Relaxed structures from a DFT study of interstitial H in amorphous Ga-Zn oxide (Ga:Zn = 5:1)

They can include metastable forms and reference structures, such as a clean host or a free molecule. Learned potentials proposed many of the starting structures, and made any amorphous part.

A periodic cell (Ga60HO102Zn12, charge +1), relaxed in HSE06:
175
Lattice="12.8269 0 0 0 12.8269 0 0 0 12.8269" pbc="T T T"
O 5.497 6.056 0.07
O 8.273 5.043 0.239
Ga 5.022 12.748 0.248
Ga 1.544 4.058 0.317
O 2.429 8.713 0.28
Ga 8.424 9.037 0.446
Ga 6.409 4.555 0.547
O 6.717 2.757 0.716
O 10.249 8.85 0.721
Ga 3.839 9.803 0.805
Ga 1.254 11.751 0.809
O 11.187 1.122 0.914
O 0.015 10.334 0.881
O 12.453 4.838 0.969
O 12.739 7.644 1.139
O 3.722 0.701 1.347
Ga 5.758 7.562 1.319
Ga 11.006 10.495 1.299
Ga 0.163 1.793 1.41
O 2.178 5.529 1.379
Ga 3.538 2.472 1.487
O 6.319 12.501 1.511
Ga 1.186 9.022 1.61
O 9.27 11.179 1.66
O 7.455 8.224 1.824
O 2.444 10.78 1.801
O 1.777 2.91 1.975
O 0.801 0.173 2.144
Zn 7.057 1.365 2.067
Ga 8.676 4.908 2.076
Ga 0.626 6.269 2.085
O 4.932 9.504 2.284
O 4.519 3.83 2.357
Ga 11.38 4.404 2.44
Ga 10.373 1.633 2.481
O 9.682 3.419 2.47
O 6.914 5.01 2.452
O 10.104 5.96 2.456
Ga 3.552 5.469 2.555
O 4.735 6.815 2.646
O 12.06 2.695 2.809
Zn 5.669 11.251 2.847
O 1.569 7.783 3.037
O 8.761 0.844 3.103
O 11.646 10.657 3.143
Ga 8.81 11.81 3.301
O 12.458 5.564 3.539
Ga 12.603 12.178 3.515
Zn 2.815 12.781 3.485
Ga 5.929 3.947 3.628
Ga 7.734 8.898 3.559
O 6.811 2.378 3.725
O 7.353 10.72 3.716
O 11.294 0.579 3.818
Zn 4.647 8.402 3.827
Zn 1.851 3.356 3.984
Ga 10.637 6.886 3.952
O 9.458 8.417 3.991
O 4.36 11.817 4.141
O 2.986 1.804 4.341
O 2.883 5.096 4.258
O 11.908 8.166 4.31
Ga 10.777 9.7 4.545
Ga 0.828 7.74 4.721
O 6.475 8.184 4.657
O 1.151 12.173 4.705
Ga 8.305 1.916 4.798
O 9.627 11.184 4.836
Ga 11.873 2 4.905
O 0.289 3.348 5.132
O 5.524 4.802 5.246
O 10.108 2.57 5.327
O 3.667 7.72 5.293
O 10.57 5.67 5.395
Ga 3.938 5.893 5.549
Ga 12.392 5 5.638
O 8.236 0.375 5.843
O 1.385 9.152 5.818
Ga 4.879 11.82 5.861
O 0.72 6.407 6.018
Ga 3.498 1.735 6.071
Ga 8.25 11.213 6.149
O 7.555 2.949 6.221
O 4.999 0.761 6.417
O 12.064 0.792 6.372
Ga 7.037 7.994 6.381
O 11.246 9.795 6.392
Ga 0.838 12.727 6.43
Ga 3.133 9.011 6.524
Ga 6.862 4.562 6.637
O 7.707 6.241 6.554
O 8.407 9.221 6.591
O 6.471 11.205 6.638
Zn 10.288 0.175 6.864
O 4.027 10.528 6.869
Zn 6.81 1.234 6.991
Ga 9.55 5.959 6.96
Ga 0.126 9.75 7.01
O 2.232 0.821 7.107
Ga 10.148 3.082 7.109
O 3.232 3.065 7.349
O 11.796 4.051 7.281
O 4.093 5.929 7.389
Ga 9.982 8.932 7.508
O 5.727 8.45 7.595
O 0.829 11.318 7.625
O 9.307 11.567 7.661
Zn 1.146 7.116 7.844
O 10.364 7.229 7.844
O 9.142 4.401 7.854
O 2.854 8.133 8.112
Ga 5.768 10.318 8.148
O 9.927 1.624 8.197
Ga 4.162 4.316 8.23
O 6.042 4.23 8.298
O 0.044 8.658 8.454
Ga 2.356 1.78 8.721
Ga 4.513 7.507 8.656
O 7.015 0.971 8.853
Ga 12.678 4.136 8.895
O 1.04 5.541 8.888
O 10.088 9.5 9.311
O 7.257 10.101 9.299
Ga 8.867 10.921 9.321
O 4.832 11.5 9.31
Ga 8.718 1.044 9.456
O 0.956 2.782 9.531
Ga 1.209 11.474 9.458
Zn 5.383 0.464 9.716
O 1.5 0.405 9.768
O 3.919 1.786 9.771
Zn 9.52 4.058 9.783
Ga 11.831 9.271 9.83
Ga 6.503 4.966 9.949
O 3.526 4.427 9.966
O 5.433 6.466 9.963
O 12.312 11.064 10.02
O 11.39 4.259 10.187
O 4.864 8.892 10.201
O 8.227 5.416 10.276
Ga 2.078 5.511 10.383
O 2.218 10.267 10.381
O 9.029 12.327 10.466
Ga 4.016 10.509 10.593
O 8.708 2.418 10.751
O 11.478 1.048 10.948
O 2.874 7.062 10.904
Ga 0.514 1.526 10.951
Zn 6.789 9.229 10.953
Ga 4.234 3.053 11.054
O 6.021 3.666 11.214
O 12.499 8.408 11.267
Zn 1.654 8.583 11.333
Ga 11.859 12.106 11.449
Ga 4.63 7.235 11.502
O 5.745 0.895 11.663
O 0.89 5.018 11.662
Ga 8.786 6.292 11.77
Ga 7.2 2.042 11.903
Ga 11.813 4.795 11.941
O 7.984 7.889 11.872
O 10.641 6.319 12.006
O 0.686 12.598 12.148
Ga 10.24 1.724 12.194
O 7.721 10.451 12.33
O 4.264 11.176 12.356
O 10.609 11.327 12.434
O 0.563 2.496 12.541
Ga 8.815 11.895 12.533
O 3.33 3.306 12.629
O 10.432 3.543 12.552
H 9.571 3.99 12.692
Ga 11.493 7.805 12.681
O 5.138 8.55 12.714
O 8.617 0.896 12.785

A periodic cell (Ga60HO102Zn12, charge +1), relaxed in r2SCAN:
175
Lattice="12.8269 0 0 0 12.8269 0 0 0 12.8269" pbc="T T T"
O 5.484 6.061 0.077
Ga 1.538 4.067 0.305
O 8.244 5.05 0.253
O 2.424 8.702 0.268
Ga 5.026 12.738 0.262
Ga 8.433 9.183 0.545
Ga 6.377 4.558 0.594
O 10.271 8.837 0.626
O 6.703 2.756 0.715
Ga 3.826 9.799 0.817
O 12.816 10.334 0.807
Ga 1.243 11.749 0.805
O 11.187 1.133 0.907
O 12.447 4.834 0.972
O 12.732 7.639 1.131
Ga 5.778 7.571 1.322
Ga 10.984 10.451 1.303
O 3.716 0.691 1.368
Ga 0.162 1.8 1.402
O 2.182 5.539 1.358
Ga 3.537 2.471 1.493
O 6.319 12.475 1.535
Ga 1.167 9.027 1.593
O 2.406 10.76 1.817
O 9.173 10.798 1.795
O 7.444 8.261 1.859
Zn 7.061 1.35 2.037
O 1.769 2.917 1.966
O 0.815 0.182 2.146
Ga 8.667 4.907 2.087
Ga 0.627 6.267 2.084
O 4.533 3.846 2.33
O 4.921 9.533 2.305
Ga 11.373 4.401 2.447
O 10.106 5.961 2.446
Ga 10.367 1.623 2.478
O 9.664 3.408 2.49
O 6.905 5.025 2.483
Ga 3.552 5.486 2.542
O 4.73 6.837 2.645
O 12.06 2.692 2.822
Zn 5.644 11.269 2.894
O 8.755 0.788 3.038
O 1.577 7.781 3.025
O 11.684 10.643 3.119
Ga 8.776 11.762 3.288
O 12.471 5.548 3.547
Ga 12.608 12.179 3.514
Zn 2.796 12.808 3.458
Ga 5.918 3.937 3.641
Ga 7.713 8.914 3.595
O 6.814 2.367 3.697
O 11.28 0.566 3.813
Zn 4.608 8.421 3.827
O 7.302 10.746 3.874
Zn 1.83 3.374 3.967
Ga 10.614 6.891 3.954
O 9.438 8.413 4.022
O 2.869 5.102 4.242
O 4.31 11.825 4.156
O 2.99 1.834 4.308
O 11.905 8.161 4.285
Ga 10.779 9.705 4.521
Ga 0.831 7.742 4.71
O 6.433 8.174 4.663
O 1.153 12.185 4.707
Ga 8.3 1.918 4.773
O 9.649 11.199 4.826
Ga 11.874 2.002 4.891
O 0.302 3.341 5.151
O 10.098 2.57 5.303
O 5.498 4.78 5.262
O 3.633 7.718 5.287
O 10.551 5.656 5.381
Ga 12.388 5.002 5.625
Ga 3.916 5.891 5.552
O 8.21 0.368 5.798
O 1.372 9.171 5.796
Ga 4.835 11.835 5.879
Ga 3.476 1.759 6.048
O 0.716 6.412 6.015
Ga 8.186 11.188 6.072
O 7.552 2.94 6.211
O 4.976 0.784 6.416
O 12.039 0.794 6.365
Ga 6.995 7.981 6.388
O 11.235 9.791 6.373
Ga 0.815 12.73 6.433
Ga 3.114 9.014 6.524
Ga 6.856 4.552 6.644
O 7.689 6.237 6.556
O 8.368 9.214 6.581
O 6.432 11.238 6.671
Zn 10.249 0.147 6.774
O 3.984 10.543 6.894
Zn 6.795 1.215 6.964
Ga 9.537 5.955 6.951
Ga 0.112 9.753 6.997
O 2.224 0.82 7.09
Ga 10.125 3.081 7.093
O 3.2 3.083 7.338
O 11.767 4.063 7.271
O 4.079 5.937 7.395
Ga 9.964 8.924 7.471
O 5.682 8.452 7.594
O 0.787 11.326 7.639
O 9.263 11.552 7.592
Zn 1.125 7.122 7.839
O 10.372 7.225 7.825
O 9.115 4.399 7.859
O 9.918 1.596 8.142
O 2.819 8.144 8.117
Ga 4.154 4.315 8.226
Ga 5.724 10.318 8.159
O 6.037 4.224 8.305
O 0.034 8.664 8.445
Ga 2.34 1.777 8.707
Ga 4.476 7.509 8.673
O 6.988 0.983 8.835
Ga 12.659 4.132 8.881
O 1.021 5.54 8.87
Ga 8.825 10.901 9.234
O 10.064 9.497 9.283
O 7.217 10.088 9.31
O 4.798 11.514 9.319
Ga 8.7 1.089 9.405
O 0.947 2.788 9.527
Ga 1.17 11.468 9.472
Zn 5.368 0.467 9.711
O 1.477 0.402 9.757
O 3.906 1.782 9.757
Zn 9.506 4.114 9.792
Ga 11.806 9.254 9.819
O 3.512 4.43 9.965
Ga 6.498 4.978 9.953
O 5.425 6.475 9.972
O 12.277 11.048 10.074
O 11.377 4.229 10.188
O 4.839 8.901 10.208
O 8.214 5.464 10.299
Ga 2.059 5.516 10.369
O 2.189 10.268 10.395
O 9.015 12.327 10.378
Ga 3.99 10.519 10.608
O 8.698 2.445 10.719
O 11.452 1.036 10.941
Ga 0.49 1.527 10.94
O 2.869 7.069 10.879
Ga 4.214 3.051 11.044
Zn 6.774 9.218 10.983
O 6.011 3.652 11.196
O 12.508 8.352 11.222
Zn 1.643 8.576 11.322
Ga 4.617 7.245 11.513
Ga 11.837 12.099 11.505
O 5.747 0.878 11.662
O 0.873 5.037 11.657
Ga 8.746 6.348 11.817
Ga 7.173 2.083 11.873
Ga 11.797 4.78 11.943
O 10.616 6.294 11.995
O 7.96 7.952 11.965
Ga 10.233 1.738 12.19
O 0.672 12.625 12.159
O 7.663 10.509 12.306
Ga 8.74 11.954 12.26
O 4.233 11.185 12.372
O 0.533 2.518 12.525
O 10.527 11.438 12.531
O 3.322 3.3 12.626
O 10.406 3.55 12.573
Ga 11.502 7.769 12.645
O 8.59 0.907 12.745
H 9.538 4.005 12.685
O 5.135 8.566 12.725

A periodic cell (Ga60HO102Zn12, charge +1), relaxed in HSE06:
175
Lattice="12.8269 0 0 0 12.8269 0 0 0 12.8269" pbc="T T T"
O 5.508 6.055 0.06
O 8.265 5.049 0.248
Ga 5.035 12.734 0.244
Ga 1.526 4.069 0.312
O 2.417 8.713 0.261
Ga 8.437 9.19 0.544
Ga 6.403 4.558 0.572
O 10.276 8.845 0.604
O 6.713 2.758 0.696
Ga 3.826 9.794 0.813
O 12.809 10.341 0.832
Ga 1.24 11.75 0.831
O 11.2 1.14 0.935
O 12.44 4.829 0.966
O 12.738 7.639 1.116
O 3.724 0.711 1.303
Ga 5.783 7.555 1.306
Ga 10.978 10.447 1.308
Ga 0.174 1.802 1.426
O 2.169 5.531 1.375
Ga 3.535 2.475 1.467
O 6.305 12.484 1.54
Ga 1.169 9.03 1.587
O 7.436 8.265 1.848
O 2.398 10.743 1.815
O 9.171 10.76 1.813
Zn 7.065 1.353 2.033
O 1.777 2.913 1.973
Ga 8.676 4.898 2.08
Ga 0.621 6.278 2.085
O 0.813 0.179 2.173
O 4.523 3.831 2.342
O 4.911 9.538 2.299
Ga 11.381 4.403 2.447
Ga 10.372 1.626 2.498
O 9.678 3.406 2.477
O 6.914 5.01 2.462
Ga 3.553 5.474 2.539
O 10.101 5.95 2.461
O 4.733 6.823 2.624
O 12.065 2.698 2.832
Zn 5.628 11.271 2.89
O 8.761 0.778 3.033
O 1.556 7.79 3.025
O 11.665 10.659 3.127
Ga 8.762 11.755 3.28
O 12.465 5.559 3.538
Ga 12.591 12.184 3.529
Zn 2.758 12.798 3.548
Ga 5.924 3.938 3.627
Ga 7.715 8.916 3.581
O 6.835 2.38 3.689
O 11.284 0.584 3.832
Zn 4.631 8.402 3.812
O 7.293 10.741 3.859
Zn 1.838 3.376 3.978
Ga 10.612 6.891 3.955
O 9.434 8.408 4.019
O 2.882 5.102 4.242
O 4.305 11.83 4.167
O 11.895 8.166 4.276
O 2.959 1.82 4.356
Ga 10.765 9.704 4.515
Ga 0.814 7.753 4.707
O 6.451 8.168 4.657
O 1.118 12.179 4.742
Ga 8.296 1.923 4.782
O 9.631 11.191 4.816
Ga 11.87 2.02 4.902
O 0.291 3.36 5.147
O 5.511 4.789 5.242
O 10.091 2.578 5.31
O 3.65 7.72 5.281
O 10.558 5.667 5.388
Ga 3.93 5.896 5.538
Ga 12.385 5.012 5.633
O 8.211 0.372 5.794
O 1.374 9.164 5.806
Ga 4.838 11.822 5.883
O 0.705 6.423 6.009
Ga 3.464 1.743 6.086
Ga 8.19 11.184 6.07
O 7.533 2.942 6.208
O 4.963 0.767 6.422
O 12.029 0.817 6.375
Ga 7.007 7.98 6.38
O 11.239 9.784 6.36
Ga 3.118 9.002 6.52
Ga 0.792 12.746 6.462
Ga 6.849 4.555 6.637
O 7.689 6.234 6.551
O 8.374 9.212 6.577
O 6.437 11.227 6.66
Zn 10.227 0.172 6.773
O 3.996 10.524 6.887
Zn 6.786 1.215 6.957
Ga 9.532 5.956 6.95
Ga 0.112 9.762 6.993
O 2.204 0.824 7.125
Ga 10.138 3.087 7.1
O 11.777 4.06 7.276
O 3.213 3.065 7.369
O 4.085 5.932 7.376
Ga 9.971 8.927 7.462
O 5.701 8.448 7.593
O 9.27 11.55 7.577
O 0.762 11.334 7.653
Zn 1.122 7.12 7.838
O 10.351 7.229 7.826
O 9.123 4.401 7.851
O 9.907 1.608 8.146
O 2.834 8.126 8.108
Ga 4.152 4.327 8.223
Ga 5.739 10.315 8.154
O 6.032 4.238 8.3
O 0.03 8.669 8.433
Ga 2.337 1.779 8.739
Ga 4.491 7.509 8.662
O 6.986 0.96 8.82
Ga 12.659 4.134 8.891
O 1.014 5.543 8.88
Ga 8.834 10.905 9.215
O 10.079 9.511 9.265
O 7.233 10.088 9.297
O 4.814 11.5 9.317
Ga 8.687 1.097 9.402
O 0.934 2.782 9.538
Ga 1.168 11.472 9.483
Zn 5.367 0.465 9.715
O 1.467 0.402 9.781
O 3.892 1.775 9.798
Zn 9.494 4.115 9.79
Ga 11.811 9.257 9.811
O 3.498 4.436 9.952
Ga 6.494 4.979 9.951
O 5.41 6.467 9.963
O 12.286 11.043 10.098
O 11.371 4.245 10.183
O 4.852 8.893 10.211
O 8.203 5.468 10.304
Ga 2.052 5.52 10.376
O 2.204 10.27 10.376
O 9.021 12.328 10.356
Ga 4.002 10.511 10.604
O 8.663 2.454 10.695
O 2.864 7.062 10.893
O 11.459 1.028 10.968
Ga 0.488 1.526 10.959
Ga 4.2 3.078 11.043
Zn 6.799 9.217 10.969
O 5.997 3.656 11.189
O 12.506 8.357 11.213
Zn 1.646 8.584 11.315
Ga 4.615 7.247 11.503
Ga 11.851 12.092 11.526
O 5.795 0.843 11.652
O 0.867 5.024 11.656
Ga 8.752 6.351 11.812
Ga 7.178 2.08 11.86
Ga 11.791 4.786 11.936
O 10.62 6.301 11.991
O 7.97 7.953 11.967
Ga 10.257 1.725 12.223
Ga 8.749 11.96 12.224
O 0.677 12.614 12.18
O 7.683 10.513 12.298
O 4.246 11.172 12.366
O 0.547 2.503 12.545
O 10.403 3.543 12.548
O 3.313 3.331 12.622
Ga 11.508 7.775 12.636
O 10.528 11.461 12.551
O 8.61 0.907 12.72
H 9.542 3.995 12.677
O 5.118 8.547 12.729

A periodic cell (Ga60HO102Zn12, charge +1), relaxed in r2SCAN:
175
Lattice="12.8269 0 0 0 12.8269 0 0 0 12.8269" pbc="T T T"
O 5.321 6.076 0.134
O 8.074 5.098 0.186
Ga 5.053 12.785 0.218
Ga 1.537 4.101 0.273
O 2.386 8.819 0.364
Ga 8.424 9.02 0.428
Ga 6.279 4.575 0.581
O 6.64 2.76 0.735
O 10.242 8.835 0.783
Ga 3.839 9.884 0.837
Ga 1.308 11.766 0.807
O 11.23 1.001 0.9
O 12.537 4.847 0.953
O 0.079 10.341 0.97
O 12.695 7.587 1.155
O 3.773 0.762 1.32
Ga 5.69 7.612 1.348
Ga 11.027 10.496 1.302
Ga 0.189 1.783 1.38
O 2.2 5.575 1.36
Ga 3.556 2.529 1.468
O 6.355 12.495 1.475
O 9.328 11.257 1.647
Ga 1.086 8.922 1.662
O 7.43 8.209 1.794
O 2.637 11.04 1.82
Ga 8.662 4.804 1.916
O 1.791 2.941 1.961
O 0.824 0.178 2.144
Zn 7.047 1.373 2.072
Ga 0.6 6.186 2.093
Ga 11.312 4.33 2.268
O 10.088 5.915 2.295
O 4.95 9.477 2.287
O 4.536 3.879 2.352
Ga 10.404 1.586 2.457
O 9.619 3.351 2.512
O 6.927 5.013 2.464
Ga 3.539 5.495 2.578
O 12.043 2.673 2.727
O 4.733 6.832 2.723
Zn 5.71 11.253 2.81
O 8.771 0.831 3.083
O 1.534 7.733 3.081
O 11.651 10.62 3.155
Ga 8.821 11.805 3.31
Zn 2.909 12.701 3.285
O 12.375 5.486 3.513
Ga 7.723 8.874 3.522
Ga 12.641 12.139 3.505
Ga 5.956 3.968 3.638
O 6.774 2.36 3.748
O 7.372 10.695 3.655
O 11.328 0.537 3.834
Ga 10.584 6.821 3.833
Zn 4.648 8.436 3.871
Zn 1.851 3.296 3.955
O 9.432 8.373 3.963
O 4.418 11.787 4.119
O 3.008 1.751 4.27
O 2.865 5.092 4.29
O 11.852 8.11 4.281
Ga 10.761 9.657 4.538
Ga 8.309 1.872 4.746
O 6.475 8.206 4.669
O 1.202 12.067 4.68
Ga 0.752 7.675 4.756
O 9.633 11.151 4.843
Ga 11.864 1.904 4.971
O 0.289 3.25 5.109
O 10.104 2.473 5.317
O 5.551 4.793 5.293
O 10.454 5.602 5.287
O 3.673 7.717 5.329
Ga 12.287 4.888 5.479
Ga 3.957 5.883 5.566
O 8.031 0.322 5.718
O 1.365 9.086 5.835
Ga 4.932 11.815 5.838
Ga 3.534 1.736 5.997
O 0.492 6.343 6.02
O 7.673 2.95 6.246
Ga 8.287 11.299 6.159
O 12.177 0.726 6.446
O 5.013 0.754 6.414
Ga 7.077 8.028 6.376
O 11.293 9.788 6.397
Ga 0.965 12.658 6.383
Ga 3.121 9.033 6.482
O 7.743 6.281 6.584
O 8.481 9.196 6.641
O 6.498 11.131 6.632
Ga 6.928 4.564 6.67
O 4.011 10.545 6.846
Ga 9.58 5.935 6.902
Zn 6.809 1.24 6.966
Ga 0.167 9.75 7.043
O 2.3 0.814 7.076
Ga 9.955 3.049 7.063
Zn 10.607 0.068 7.222
O 11.668 4.026 7.198
O 3.249 3.102 7.264
O 4.09 6.01 7.423
Ga 10.052 8.918 7.517
O 5.759 8.463 7.589
O 0.924 11.292 7.644
O 10.63 7.177 7.691
O 9.347 11.595 7.694
Zn 12.668 6.898 7.804
O 9.081 4.441 7.862
O 9.914 1.618 8.22
Ga 4.147 4.348 8.2
O 2.939 8.269 8.209
Ga 5.774 10.33 8.164
O 6.032 4.253 8.298
O 0.019 8.701 8.534
Ga 2.389 1.805 8.663
Ga 4.625 7.496 8.676
O 7.016 0.925 8.813
Ga 12.586 4.043 8.812
O 0.799 5.588 8.818
H 2.627 8.91 8.882
O 10.073 9.457 9.32
O 7.247 10.112 9.33
O 4.81 11.538 9.285
O 0.935 2.759 9.438
Ga 8.857 10.913 9.351
Ga 8.69 1.048 9.491
Ga 1.231 11.51 9.493
Zn 5.378 0.508 9.705
O 3.951 1.876 9.719
O 1.595 0.423 9.778
Zn 9.469 4.053 9.811
O 3.401 4.492 9.894
Ga 11.812 9.377 9.914
Ga 6.512 4.97 9.96
O 5.408 6.455 10.023
O 12.291 11.164 9.981
O 11.333 4.2 10.129
O 8.225 5.485 10.205
O 4.878 8.909 10.175
O 2.248 10.164 10.248
Ga 1.933 5.601 10.259
O 9.063 12.329 10.478
Ga 4.047 10.53 10.592
O 8.643 2.461 10.724
O 11.495 1.088 10.946
Ga 0.536 1.542 10.912
O 2.79 7.104 10.904
Ga 4.175 3.164 11.011
Zn 6.77 9.222 10.989
O 5.967 3.719 11.227
O 12.471 8.496 11.344
Zn 1.608 8.599 11.432
Ga 4.552 7.204 11.55
Ga 11.833 12.165 11.483
O 5.804 0.882 11.626
O 0.836 5.002 11.587
Ga 8.765 6.253 11.774
O 8.002 7.895 11.838
Ga 7.216 2.077 11.938
Ga 11.746 4.712 11.915
O 10.628 6.314 11.943
O 0.721 12.524 12.104
Ga 10.298 1.853 12.256
O 7.738 10.467 12.343
O 4.261 11.213 12.323
O 10.626 11.224 12.38
O 0.662 2.453 12.516
O 3.338 3.389 12.616
Ga 8.845 11.923 12.573
O 10.528 3.576 12.696
Ga 11.437 7.762 12.699
O 5.084 8.582 12.698
O 8.658 0.942 12.785

A periodic cell (Ga60HO102Zn12, charge +1), relaxed in HSE06:
175
Lattice="12.8269 0 0 0 12.8269 0 0 0 12.8269" pbc="T T T"
O 5.335 6.084 0.113
O 8.098 5.122 0.167
Ga 5.051 12.789 0.215
Ga 1.514 4.096 0.281
O 2.367 8.859 0.37
Ga 8.423 9.012 0.422
Ga 6.312 4.571 0.472
O 6.683 2.764 0.716
O 10.243 8.841 0.772
Ga 3.841 9.889 0.847
Ga 1.315 11.764 0.835
O 11.25 1.004 0.937
O 12.507 4.832 0.956
O 0.083 10.345 1.016
O 12.691 7.572 1.135
O 3.782 0.788 1.296
Ga 5.686 7.592 1.335
Ga 11.027 10.495 1.312
Ga 0.2 1.788 1.417
O 2.174 5.559 1.378
Ga 3.541 2.54 1.461
O 6.342 12.518 1.483
O 9.342 11.275 1.635
Ga 1.068 8.901 1.657
O 7.42 8.212 1.78
O 2.671 11.078 1.82
Ga 8.652 4.807 1.901
O 1.781 2.938 1.974
Zn 7.026 1.389 2.093
Ga 0.578 6.179 2.093
O 0.818 0.173 2.165
Ga 11.306 4.338 2.299
O 10.07 5.908 2.324
O 4.947 9.482 2.293
O 4.502 3.863 2.382
O 6.913 5.006 2.412
Ga 10.404 1.593 2.478
O 9.627 3.357 2.476
Ga 3.527 5.485 2.58
O 12.035 2.679 2.749
O 4.718 6.825 2.705
Zn 5.71 11.252 2.806
O 8.771 0.839 3.089
O 1.501 7.729 3.08
O 11.629 10.632 3.167
Ga 8.82 11.811 3.296
Zn 2.91 12.694 3.3
O 12.365 5.492 3.516
Ga 7.72 8.874 3.508
Ga 12.63 12.14 3.52
Ga 5.956 3.99 3.61
O 7.381 10.69 3.619
O 6.789 2.393 3.747
O 11.331 0.548 3.848
Ga 10.566 6.824 3.849
Zn 4.671 8.42 3.864
Zn 1.859 3.299 3.975
O 9.425 8.376 3.959
O 4.432 11.803 4.122
O 2.978 1.736 4.305
O 2.864 5.1 4.297
O 11.836 8.111 4.28
Ga 10.745 9.66 4.538
O 6.492 8.199 4.667
O 1.18 12.052 4.702
Ga 8.301 1.881 4.759
Ga 0.73 7.678 4.756
O 9.613 11.149 4.833
Ga 11.859 1.915 4.982
O 0.276 3.262 5.107
O 10.095 2.481 5.329
O 5.556 4.814 5.271
O 10.454 5.607 5.301
O 3.688 7.723 5.329
Ga 12.281 4.893 5.488
Ga 3.964 5.892 5.557
O 8.014 0.327 5.708
O 1.367 9.072 5.842
Ga 4.934 11.811 5.837
Ga 3.52 1.723 6.021
O 0.475 6.35 6.02
O 7.641 2.952 6.248
Ga 8.289 11.316 6.155
O 4.996 0.742 6.418
Ga 7.089 8.027 6.374
O 11.296 9.782 6.389
Ga 0.96 12.666 6.394
O 12.179 0.739 6.45
Ga 3.124 9.028 6.48
O 7.737 6.274 6.591
O 8.491 9.187 6.641
O 6.503 11.12 6.612
Ga 6.907 4.566 6.661
O 4.021 10.535 6.835
Ga 9.569 5.929 6.912
Zn 6.79 1.246 6.957
Ga 0.168 9.753 7.035
O 2.287 0.816 7.105
Ga 9.983 3.051 7.078
Zn 10.615 0.084 7.243
O 11.685 4.012 7.205
O 3.258 3.087 7.29
O 4.088 6.011 7.411
Ga 10.06 8.911 7.511
O 5.775 8.466 7.591
O 0.916 11.292 7.644
O 10.619 7.171 7.694
O 9.358 11.594 7.676
Zn 12.658 6.888 7.813
O 9.092 4.431 7.858
O 9.906 1.619 8.23
Ga 4.133 4.361 8.201
O 2.964 8.282 8.214
Ga 5.787 10.337 8.152
O 6.017 4.262 8.297
O 0.01 8.699 8.518
Ga 2.396 1.806 8.689
Ga 4.64 7.497 8.663
O 7.009 0.849 8.784
Ga 12.592 4.035 8.825
O 0.793 5.585 8.833
H 2.661 8.924 8.886
O 10.088 9.468 9.304
O 7.262 10.114 9.308
Ga 8.867 10.916 9.328
O 4.823 11.521 9.287
Ga 8.663 1.038 9.479
O 0.931 2.744 9.454
Ga 1.254 11.506 9.485
Zn 5.377 0.506 9.715
O 1.609 0.415 9.798
O 3.949 1.883 9.756
Zn 9.456 4.033 9.824
O 3.38 4.5 9.888
Ga 11.821 9.377 9.901
Ga 6.503 4.977 9.955
O 5.392 6.454 10.01
O 12.321 11.153 9.984
O 11.325 4.217 10.114
O 8.216 5.486 10.193
O 4.897 8.898 10.197
O 2.272 10.162 10.232
Ga 1.92 5.607 10.275
O 9.072 12.321 10.458
Ga 4.068 10.521 10.6
O 8.545 2.466 10.661
Ga 0.555 1.529 10.933
O 2.78 7.102 10.922
O 11.525 1.062 10.965
Ga 4.159 3.197 11.02
Zn 6.803 9.225 10.961
O 5.929 3.787 11.265
O 12.469 8.51 11.34
Zn 1.615 8.613 11.431
Ga 4.551 7.218 11.539
Ga 11.875 12.139 11.485
O 5.834 0.866 11.629
O 0.822 4.992 11.594
Ga 8.777 6.263 11.743
O 8.016 7.901 11.823
Ga 11.732 4.709 11.905
O 10.633 6.321 11.933
Ga 7.261 2.02 11.958
O 0.746 12.504 12.121
Ga 10.365 1.817 12.287
O 7.759 10.464 12.337
O 4.277 11.209 12.324
O 10.655 11.224 12.384
O 0.659 2.437 12.538
Ga 8.878 11.906 12.549
O 3.313 3.402 12.618
O 10.501 3.559 12.621
O 8.714 0.926 12.743
Ga 11.435 7.77 12.685
O 5.049 8.574 12.719
